Relaxed structures: I41/amd Sn(100) on I41/amd YSi2(103)

6 cells of Sn(100) on 3 of YSi2(103), with [013] along [3-3-1]; the film is strained by +1.6% and −1.6% in the plane and −0.2% along its normal. The learned potential PET-MAD placed the film on the substrate, for up to three pairs of terminations. DFT then relaxed up to 6 Å on each side of the interface, with the rest of the substrate held and the rest of the film rigid, and the same atoms of each slab alone.

The interface (Si48Sn48Y24), relaxed in r2SCAN+rVV10:
120
Lattice="-5.9291 -9.4018 0 5.9291 -9.4018 0 0 0 35.84" pbc="T T F"
Si -0.007 -14.223 6.89
Si -1.983 -4.821 6.89
Si 1.97 -4.821 6.89
Si -3.953 -10.127 7.452
Si 0 -10.127 7.452
Si 3.953 -10.127 7.452
Y -3.957 -6.888 7.735
Y -0.004 -6.888 7.735
Y 3.949 -6.888 7.735
Si 0.002 -18.559 8.286
Y -1.982 -12.366 8.349
Y 1.97 -12.366 8.349
Si -1.975 -9.158 8.286
Si 1.978 -9.158 8.286
Y -0.006 -2.964 8.349
Si -0.003 -14.573 9.15
Si -1.979 -5.171 9.15
Si 1.974 -5.171 9.15
Si -0.005 -16.84 9.914
Si -1.982 -7.438 9.914
Si 1.971 -7.438 9.914
Si -0.003 -12.816 10.682
Y -3.955 -9.673 10.663
Y -0.003 -9.673 10.663
Y 3.95 -9.673 10.663
Si -1.979 -3.415 10.682
Si 1.974 -3.415 10.682
Si -1.979 -11.855 11.425
Si 1.974 -11.855 11.425
Si -0.002 -2.453 11.425
Y -1.978 -15.012 11.461
Y 1.974 -15.012 11.461
Y -0.002 -5.61 11.461
Si 0 -17.241 12.182
Si -1.976 -7.839 12.182
Si 1.976 -7.839 12.182
Si -1.976 -10.057 12.926
Si 1.976 -10.057 12.926
Si 0 -0.655 12.926
Si -0.001 -15.439 13.711
Y -3.948 -12.293 13.691
Y -0.001 -12.289 13.694
Y 3.946 -12.293 13.691
Si -1.981 -6.052 13.711
Si 1.978 -6.052 13.711
Y -3.951 -8.264 14.415
Y 0 -8.278 14.393
Y 3.95 -8.264 14.415
Si -0.001 -5.074 14.439
Si -1.982 -14.469 14.466
Si 1.98 -14.469 14.467
Si -1.959 -10.513 15.21
Si 1.957 -10.513 15.21
Si -0.001 -1.048 15.217
Si -0.001 -3.282 15.953
Si -1.972 -12.733 16.057
Si 1.97 -12.733 16.056
Y -0.001 -14.97 16.65
Y -1.952 -5.559 16.663
Y 1.949 -5.559 16.663
Si -0.001 -18.138 16.827
Si -1.959 -8.798 16.772
Si 1.957 -8.798 16.772
Y -3.972 -10.95 17.432
Y 3.97 -10.95 17.432
Y -0.001 -11.05 17.557
Si -0.001 -7.76 17.568
Si -3.924 -7.723 17.556
Si 3.922 -7.723 17.557
Si -0.001 -3.797 18.202
Si -2.177 -13.258 18.345
Si 2.173 -13.259 18.344
Sn -0.002 -14.122 19.849
Sn -3.122 -8.309 20.066
Sn 3.118 -8.308 20.067
Sn -0.003 -1.767 20.153
Sn -0.003 -8.076 20.256
Sn -2.911 -11.367 20.527
Sn 2.903 -11.367 20.524
Sn -2.912 -5.332 20.667
Sn 2.908 -5.332 20.667
Sn -0.002 -4.94 20.712
Sn -0.002 -17.378 20.875
Sn -0.004 -11.126 20.858
Sn -0.001 -13.036 23.367
Sn -2.964 -12.616 23.403
Sn 2.961 -12.615 23.402
Sn -2.989 -9.484 23.405
Sn 2.987 -9.484 23.406
Sn -0.001 -6.764 23.428
Sn -0.001 -3.562 23.434
Sn -0.001 -0.52 23.352
Sn -0.001 -16.037 23.465
Sn -0.001 -9.778 23.487
Sn -2.972 -6.394 23.493
Sn 2.97 -6.394 23.493
Sn -0.003 -17.329 26.315
Sn -0.003 -14.195 26.315
Sn -2.964 -11.414 26.316
Sn 2.965 -11.414 26.316
Sn -0.003 -11.062 26.315
Sn -2.964 -8.28 26.316
Sn 2.965 -8.28 26.316
Sn -0.003 -7.928 26.315
Sn -2.964 -5.146 26.316
Sn 2.965 -5.146 26.316
Sn -0.003 -4.794 26.315
Sn -0.003 -1.66 26.315
Sn -0.008 -15.978 29.064
Sn -2.971 -12.781 29.061
Sn -0.008 -12.844 29.064
Sn 2.959 -12.781 29.061
Sn -0.008 -9.71 29.064
Sn -2.971 -9.647 29.061
Sn 2.958 -9.647 29.061
Sn -0.008 -6.576 29.064
Sn -2.971 -6.513 29.061
Sn 2.958 -6.513 29.061
Sn -0.008 -3.442 29.064
Sn -0.008 -0.308 29.064

The strained slab of I41/amd Sn(100) alone (Sn48), relaxed in r2SCAN+rVV10:
48
Lattice="-5.9291 -9.4018 0 5.9291 -9.4018 0 0 0 21.6" pbc="T T F"
Sn -0.009 -16.963 6.445
Sn -0.009 -13.829 6.442
Sn -0.009 -10.695 6.438
Sn -0.009 -7.561 6.443
Sn -0.009 -4.427 6.443
Sn -0.009 -1.293 6.441
Sn -2.974 -11.332 6.609
Sn 2.955 -11.333 6.609
Sn -2.974 -8.2 6.607
Sn 2.956 -8.2 6.609
Sn -2.974 -5.066 6.609
Sn 2.955 -5.065 6.611
Sn -0.011 -16.409 9.369
Sn -0.011 -13.275 9.367
Sn -2.976 -12.66 9.351
Sn 2.953 -12.66 9.351
Sn -0.011 -10.142 9.364
Sn -2.976 -9.525 9.35
Sn 2.953 -9.526 9.351
Sn -0.011 -7.007 9.367
Sn -2.976 -6.392 9.351
Sn 2.953 -6.392 9.352
Sn -0.011 -3.873 9.367
Sn -0.011 -0.739 9.367
Sn -0.01 -17.344 12.27
Sn -0.01 -14.21 12.27
Sn -2.971 -11.429 12.271
Sn 2.958 -11.429 12.271
Sn -0.01 -11.076 12.27
Sn -2.971 -8.295 12.271
Sn 2.958 -8.295 12.271
Sn -0.01 -7.942 12.27
Sn -2.971 -5.161 12.271
Sn 2.958 -5.161 12.271
Sn -0.01 -4.809 12.27
Sn -0.01 -1.675 12.27
Sn -0.015 -15.993 15.019
Sn -0.015 -12.859 15.019
Sn -2.977 -12.796 15.017
Sn 2.952 -12.796 15.017
Sn -2.977 -9.662 15.017
Sn -0.015 -9.725 15.019
Sn 2.952 -9.662 15.017
Sn -0.015 -6.591 15.019
Sn -2.978 -6.528 15.017
Sn 2.952 -6.528 15.017
Sn -0.015 -3.457 15.019
Sn -0.015 -0.323 15.019
